Relaxed structures: Pm-3m Ti3AlC(100) on Fm-3m Cu(111)

5 cells of Ti3AlC(100) on 15 of Cu(111), with [02-1] along [3-41]; the film is strained by −0.4% and −4.1% in the plane and +1.7% along its normal. The learned potential PET-MAD placed the film on the substrate, for up to three pairs of terminations. DFT then relaxed up to 6 Å on each side of the interface, with the rest of the substrate held and the rest of the film rigid, and the same atoms of each slab alone.

The interface (15 Al, 15 C, 90 Cu and 45 Ti atoms), relaxed in r2SCAN+rVV10:
165
Lattice="-2.5239 8.7432 0 -8.8338 -2.1858 0 0 0 38.4" pbc="T T F"
Cu -7.571 -1.462 7.679
Cu -8.833 0.724 7.679
Cu -6.309 0.724 7.679
Cu -3.785 0.724 7.679
Cu -1.261 0.724 7.679
Cu -10.095 2.909 7.679
Cu -7.571 2.909 7.679
Cu -5.047 2.909 7.679
Cu -2.523 2.909 7.679
Cu -8.833 5.095 7.679
Cu -6.309 5.095 7.679
Cu -3.785 5.095 7.679
Cu -7.571 7.281 7.679
Cu -5.047 7.281 7.679
Cu -2.523 7.281 7.679
Cu -8.834 -0.734 9.707
Cu -6.31 -0.734 9.707
Cu -3.786 -0.734 9.707
Cu -7.572 1.452 9.707
Cu -5.048 1.452 9.707
Cu -2.524 1.452 9.707
Cu -8.834 3.638 9.707
Cu -6.31 3.638 9.707
Cu -3.786 3.638 9.707
Cu -1.262 3.638 9.707
Cu -10.096 5.823 9.707
Cu -7.572 5.824 9.707
Cu -5.048 5.824 9.707
Cu -2.524 5.824 9.707
Cu -3.786 8.009 9.707
Cu -8.829 -2.184 11.739
Cu -7.567 0.002 11.739
Cu -5.043 0.002 11.739
Cu -2.519 0.002 11.739
Cu -8.829 2.188 11.739
Cu -6.305 2.188 11.739
Cu -3.781 2.188 11.739
Cu -1.257 2.188 11.739
Cu -10.091 4.374 11.739
Cu -7.567 4.374 11.739
Cu -5.043 4.374 11.739
Cu -2.519 4.374 11.739
Cu -8.829 6.559 11.739
Cu -6.305 6.559 11.739
Cu -3.781 6.559 11.739
Cu -7.546 -1.463 13.785
Cu -8.838 0.724 13.764
Cu -6.302 0.706 13.756
Cu -3.775 0.72 13.765
Cu -1.241 0.703 13.774
Cu -10.092 2.918 13.761
Cu -7.566 2.93 13.766
Cu -5.048 2.911 13.76
Cu -2.521 2.915 13.764
Cu -8.819 5.121 13.819
Cu -6.298 5.107 13.794
Cu -3.778 5.124 13.778
Cu -7.537 7.275 13.812
Cu -5.02 7.298 13.821
Cu -2.504 7.301 13.831
Cu -2.49 1.437 15.748
Cu -7.566 1.47 15.733
Cu -8.826 -0.756 15.779
Cu -6.26 -0.764 15.825
Cu -5.06 1.43 15.763
Cu -8.847 3.644 15.792
Cu -6.298 3.64 15.813
Cu -3.8 3.682 15.755
Cu -1.27 3.653 15.802
Cu -2.509 5.833 15.825
Cu -3.746 -0.707 15.875
Cu -7.541 5.833 15.912
Cu -5.047 5.836 15.851
Cu -10.072 5.859 15.925
Cu -3.759 8.028 15.963
Cu -3.764 2.195 17.623
Cu -7.559 0.009 17.675
Cu -8.789 2.131 17.825
Cu -6.278 2.144 17.846
Cu -1.239 2.209 17.794
Cu -7.621 4.269 17.829
Cu -5.063 0.037 17.937
Cu -10.105 4.318 17.905
Cu -2.578 4.307 17.888
Cu -3.755 6.471 17.888
Cu -2.537 0.106 18.038
Cu -5.109 4.317 17.951
Cu -6.228 6.601 17.979
Cu -8.743 6.54 18.106
Cu -8.78 -2.13 18.153
Ti -7.23 -0.519 20.042
Ti -4.255 2.082 20.005
Ti -10.02 2.534 20.038
Al -4.315 -0.788 20.137
Al -7.176 2.325 20.125
Al -4.049 4.926 20.127
Ti -6.963 5.143 20.061
Al -9.893 5.389 20.145
Ti -3.969 7.707 20.09
Al -1.321 1.799 20.151
C -7.244 -0.547 22.15
Ti -5.738 0.774 22.13
Ti -8.637 0.981 22.138
C -4.218 2.076 22.128
Ti -2.698 3.381 22.133
Ti -5.595 3.615 22.143
Ti -8.763 -1.854 22.163
Ti -2.83 0.546 22.16
C -10.021 2.516 22.157
Ti -8.496 3.818 22.155
C -6.992 5.14 22.164
Ti -2.573 6.229 22.169
Ti -5.479 6.451 22.175
Ti -8.384 6.665 22.168
C -3.962 7.758 22.184
Al -4.346 -0.76 24.267
Ti -7.248 -0.54 24.261
Al -1.316 1.862 24.265
Ti -4.217 2.077 24.252
Al -7.117 2.295 24.261
Ti -10.017 2.507 24.263
Al -4.086 4.913 24.267
Ti -6.989 5.135 24.266
Al -9.893 5.356 24.27
Ti -3.964 7.766 24.274
Ti -8.759 -1.858 26.37
C -7.246 -0.546 26.372
Ti -2.827 0.548 26.368
Ti -5.731 0.765 26.37
Ti -8.632 0.986 26.368
C -4.217 2.077 26.372
C -10.022 2.514 26.372
Ti -2.702 3.388 26.37
Ti -5.603 3.609 26.368
Ti -8.507 3.825 26.37
C -6.993 5.137 26.372
Ti -2.575 6.231 26.368
Ti -5.478 6.448 26.37
Ti -8.38 6.669 26.368
C -3.964 7.76 26.372
Al -4.34 -0.762 28.495
Ti -7.243 -0.545 28.462
Al -1.311 1.86 28.495
Ti -4.214 2.078 28.462
Al -7.116 2.298 28.495
Ti -10.02 2.515 28.462
Al -4.088 4.921 28.495
Ti -6.991 5.138 28.462
Al -9.893 5.358 28.495
Ti -3.962 7.761 28.462
Ti -8.756 -1.856 30.421
Ti -2.825 0.547 30.449
Ti -5.728 0.767 30.421
Ti -8.63 0.984 30.449
Ti -2.699 3.39 30.421
Ti -5.601 3.607 30.449
Ti -8.504 3.827 30.421
Ti -2.572 6.23 30.449
Ti -5.475 6.45 30.421
Ti -8.377 6.667 30.449
C -7.242 -0.543 30.759
C -4.213 2.08 30.759
C -10.018 2.517 30.759
C -6.989 5.14 30.759
C -3.96 7.763 30.759

The strained slab of Pm-3m Ti3AlC(100) alone (15 Al, 15 C and 45 Ti atoms), relaxed in r2SCAN+rVV10:
75
Lattice="-2.5239 8.7432 0 -8.8338 -2.1858 0 0 0 24" pbc="T T F"
Al -4.342 -0.756 6.739
Ti -7.244 -0.537 6.652
Al -1.313 1.867 6.738
Ti -4.216 2.086 6.652
Al -7.118 2.304 6.738
Ti -10.021 2.523 6.652
Al -4.09 4.928 6.738
Ti -6.992 5.146 6.652
Al -9.894 5.364 6.738
Ti -3.963 7.769 6.652
Ti -8.759 -1.849 8.713
C -7.245 -0.538 8.723
Ti -2.827 0.556 8.729
Ti -5.73 0.774 8.714
Ti -8.632 0.993 8.728
C -4.216 2.085 8.723
C -10.021 2.522 8.723
Ti -2.702 3.397 8.713
Ti -5.603 3.616 8.729
Ti -8.506 3.833 8.714
C -6.992 5.146 8.723
Ti -2.574 6.239 8.728
Ti -5.478 6.457 8.715
Ti -8.38 6.676 8.729
C -3.964 7.768 8.723
Al -4.342 -0.756 10.832
Ti -7.245 -0.538 10.816
Al -1.313 1.867 10.832
Ti -4.215 2.086 10.816
Al -7.118 2.304 10.832
Ti -10.02 2.523 10.816
Al -4.089 4.927 10.832
Ti -6.992 5.145 10.816
Al -9.894 5.364 10.832
Ti -3.962 7.769 10.816
Ti -8.759 -1.85 12.927
C -7.246 -0.538 12.929
Ti -2.827 0.556 12.925
Ti -5.731 0.773 12.927
Ti -8.632 0.993 12.925
C -4.217 2.085 12.929
C -10.022 2.522 12.929
Ti -2.702 3.396 12.927
Ti -5.603 3.616 12.925
Ti -8.507 3.833 12.927
C -6.993 5.145 12.929
Ti -2.575 6.239 12.925
Ti -5.478 6.456 12.927
Ti -8.38 6.676 12.925
C -3.965 7.768 12.929
Ti -7.243 -0.537 15.019
Ti -4.215 2.086 15.019
Ti -10.02 2.523 15.019
Ti -6.991 5.146 15.019
Ti -3.962 7.769 15.019
Al -4.34 -0.755 15.051
Al -1.311 1.868 15.051
Al -7.116 2.305 15.051
Al -4.088 4.928 15.051
Al -9.893 5.365 15.051
Ti -8.756 -1.848 16.978
Ti -2.825 0.555 17.006
Ti -5.728 0.775 16.978
Ti -8.63 0.992 17.006
Ti -2.699 3.398 16.978
Ti -5.601 3.615 17.006
Ti -8.504 3.835 16.978
Ti -2.572 6.238 17.006
Ti -5.475 6.458 16.978
Ti -8.377 6.675 17.006
C -7.242 -0.536 17.316
C -4.213 2.087 17.316
C -10.018 2.524 17.316
C -6.989 5.147 17.316
C -3.961 7.77 17.316

The interface (15 Al, 15 C, 90 Cu and 45 Ti atoms), relaxed in r2SCAN+rVV10:
165
Lattice="-2.5239 8.7432 0 -8.8338 -2.1858 0 0 0 36" pbc="T T F"
Cu -7.571 -1.462 6.568
Cu -8.833 0.724 6.568
Cu -6.309 0.724 6.568
Cu -3.785 0.724 6.568
Cu -1.261 0.724 6.568
Cu -10.095 2.909 6.568
Cu -7.571 2.909 6.568
Cu -5.047 2.909 6.568
Cu -2.523 2.909 6.568
Cu -8.833 5.095 6.568
Cu -6.309 5.095 6.568
Cu -3.785 5.095 6.568
Cu -7.571 7.281 6.568
Cu -5.047 7.281 6.568
Cu -2.523 7.281 6.568
Cu -8.834 -0.734 8.596
Cu -6.31 -0.734 8.596
Cu -3.786 -0.734 8.596
Cu -7.572 1.452 8.596
Cu -5.048 1.452 8.596
Cu -2.524 1.452 8.596
Cu -8.834 3.638 8.596
Cu -6.31 3.638 8.596
Cu -3.786 3.638 8.596
Cu -1.262 3.638 8.596
Cu -10.096 5.823 8.596
Cu -7.572 5.824 8.596
Cu -5.048 5.824 8.596
Cu -2.524 5.824 8.596
Cu -3.786 8.009 8.596
Cu -8.829 -2.184 10.628
Cu -7.567 0.002 10.628
Cu -5.043 0.002 10.628
Cu -2.519 0.002 10.628
Cu -8.829 2.188 10.628
Cu -6.305 2.188 10.628
Cu -3.781 2.188 10.628
Cu -1.257 2.188 10.628
Cu -10.091 4.374 10.628
Cu -7.567 4.374 10.628
Cu -5.043 4.374 10.628
Cu -2.519 4.374 10.628
Cu -8.829 6.559 10.628
Cu -6.305 6.559 10.628
Cu -3.781 6.559 10.628
Cu -8.785 0.686 12.645
Cu -10.105 2.923 12.637
Cu -7.586 2.894 12.645
Cu -5.049 2.881 12.613
Cu -2.507 2.876 12.623
Cu -6.258 0.701 12.685
Cu -3.743 0.722 12.742
Cu -8.823 5.125 12.688
Cu -6.308 5.126 12.657
Cu -3.789 5.116 12.665
Cu -7.538 7.3 12.729
Cu -5.016 7.315 12.694
Cu -2.515 7.319 12.681
Cu -7.536 -1.454 12.755
Cu -1.228 0.747 12.769
Cu -3.785 3.574 14.546
Cu -1.217 3.572 14.544
Cu -6.314 3.623 14.57
Cu -7.504 1.395 14.659
Cu -8.867 3.648 14.655
Cu -5.052 5.882 14.71
Cu -2.534 5.88 14.685
Cu -3.725 -0.747 14.824
Cu -4.99 1.454 14.772
Cu -10.108 5.802 14.794
Cu -7.561 5.836 14.773
Cu -3.765 8.028 14.824
Cu -8.764 -0.728 14.928
Cu -6.249 -0.737 14.853
Cu -2.485 1.471 14.914
Cu -2.494 4.272 16.386
Cu -8.83 2.088 16.494
Cu -5.02 4.316 16.47
Cu -7.542 4.234 16.635
Cu -6.317 2.229 16.685
Cu -8.948 6.439 16.849
Cu -4.879 0.029 16.856
Cu -2.468 -0.038 16.931
Cu -10.073 4.153 16.949
Cu -2.526 8.637 16.919
Cu -7.391 0.033 17.049
Cu -3.775 2.287 17.01
Cu -6.429 6.424 17.025
Cu -3.813 6.355 16.97
Cu -1.177 2.259 17.053
C -1.228 -0.073 18.703
Ti -2.483 4.293 18.791
Ti -8.373 1.933 18.899
Ti -5.434 4.465 18.872
Ti -8.338 4.81 18.937
Ti -5.478 1.598 18.985
C -9.82 3.438 19.039
C -6.748 6.044 19.048
Ti -5.63 -1.165 19.071
C -7.056 0.35 19.055
C -3.988 2.968 19.051
Ti -8.575 -0.963 19.238
Ti -2.599 1.416 19.209
Ti -2.383 7.166 19.18
Ti -5.223 7.355 19.232
Ti -1.217 -0.084 21.122
Al -6.903 3.2 21.124
Al -3.859 5.787 21.147
Al -4.149 0.134 21.17
Ti -7.032 0.417 21.178
Al -1.11 2.799 21.151
Ti -4.031 3.013 21.159
Ti -9.773 3.394 21.153
Ti -6.775 5.976 21.172
Al -9.651 6.258 21.162
Ti -8.545 -0.947 23.21
C -1.223 -0.08 23.248
Ti -2.618 1.451 23.223
C -4 2.98 23.244
C -9.803 3.417 23.24
Ti -2.349 7.134 23.228
Ti -5.254 7.34 23.21
Ti -5.638 -1.173 23.257
C -7.028 0.356 23.262
Ti -5.521 1.679 23.282
Ti -8.416 1.89 23.289
Ti -2.486 4.293 23.285
Ti -5.388 4.507 23.292
Ti -8.284 4.72 23.286
C -6.775 6.041 23.258
Al -4.126 0.139 25.342
Al -1.098 2.762 25.342
Al -6.903 3.199 25.342
Al -3.874 5.822 25.342
Al -9.679 6.259 25.342
Ti -1.221 -0.08 25.356
Ti -7.026 0.357 25.356
Ti -3.997 2.98 25.356
Ti -9.802 3.417 25.356
Ti -6.774 6.04 25.356
Ti -5.639 -1.171 27.444
Ti -2.61 1.452 27.444
Ti -8.415 1.889 27.444
Ti -5.386 4.512 27.444
Ti -2.357 7.135 27.444
Ti -8.544 -0.955 27.46
C -1.225 -0.081 27.453
C -7.03 0.356 27.453
Ti -5.515 1.668 27.46
C -4.001 2.979 27.453
C -9.807 3.417 27.453
Ti -2.487 4.291 27.46
Ti -8.292 4.728 27.46
C -6.778 6.039 27.453
Ti -5.263 7.351 27.46
Al -4.125 0.142 29.448
Al -1.096 2.764 29.448
Al -6.901 3.202 29.448
Al -3.872 5.825 29.448
Al -9.677 6.262 29.448
Ti -1.223 -0.076 29.502
Ti -7.028 0.361 29.502
Ti -4 2.984 29.502
Ti -9.805 3.421 29.502
Ti -6.776 6.044 29.502

The strained slab of Pm-3m Ti3AlC(100) alone (15 Al, 15 C and 45 Ti atoms), relaxed in r2SCAN+rVV10:
75
Lattice="-2.5239 8.7432 0 -8.8338 -2.1858 0 0 0 24" pbc="T T F"
C -1.211 -0.086 6.658
C -7.016 0.351 6.657
C -3.987 2.974 6.657
C -9.792 3.411 6.657
C -6.764 6.034 6.657
Ti -5.628 -1.179 6.977
Ti -8.53 -0.96 7.001
Ti -2.599 1.444 6.977
Ti -5.502 1.664 6.999
Ti -8.404 1.881 6.978
Ti -2.473 4.286 6.999
Ti -5.375 4.504 6.978
Ti -8.278 4.723 7.001
Ti -2.346 7.127 6.977
Ti -5.249 7.346 6.997
Al -4.113 0.133 8.949
Al -3.861 5.816 8.95
Ti -1.211 -0.087 8.951
Ti -7.015 0.351 8.951
Al -1.085 2.756 8.95
Ti -3.987 2.974 8.951
Al -6.89 3.193 8.95
Ti -9.793 3.411 8.951
Ti -6.762 6.035 8.951
Al -9.666 6.253 8.95
Ti -8.53 -0.961 11.046
Ti -5.501 1.662 11.046
Ti -2.473 4.285 11.047
Ti -8.278 4.723 11.046
Ti -5.249 7.345 11.049
Ti -5.627 -1.178 11.058
C -1.211 -0.086 11.06
C -7.016 0.351 11.06
Ti -2.599 1.444 11.058
Ti -8.404 1.881 11.057
C -3.988 2.974 11.06
C -9.793 3.411 11.06
Ti -5.375 4.505 11.057
C -6.764 6.034 11.06
Ti -2.347 7.127 11.058
Ti -1.209 -0.086 13.168
Al -4.115 0.133 13.153
Ti -7.014 0.351 13.168
Al -1.086 2.756 13.153
Ti -3.986 2.974 13.168
Al -6.891 3.193 13.153
Ti -9.791 3.411 13.168
Al -3.862 5.816 13.153
Ti -6.762 6.034 13.168
Al -9.667 6.253 13.153
Ti -5.627 -1.177 15.256
Ti -8.532 -0.961 15.271
C -1.213 -0.087 15.265
C -7.018 0.35 15.265
Ti -2.598 1.446 15.256
Ti -5.504 1.662 15.271
Ti -8.403 1.883 15.256
C -3.99 2.973 15.265
C -9.795 3.41 15.265
Ti -2.475 4.285 15.271
Ti -5.375 4.506 15.256
Ti -8.28 4.722 15.271
C -6.766 6.033 15.265
Ti -2.346 7.129 15.256
Ti -5.251 7.345 15.271
Ti -1.212 -0.082 17.313
Al -4.113 0.135 17.26
Ti -7.017 0.355 17.313
Al -1.084 2.758 17.26
Ti -3.988 2.978 17.313
Al -6.889 3.196 17.26
Ti -9.793 3.415 17.313
Al -3.861 5.819 17.26
Ti -6.764 6.038 17.313
Al -9.666 6.256 17.26
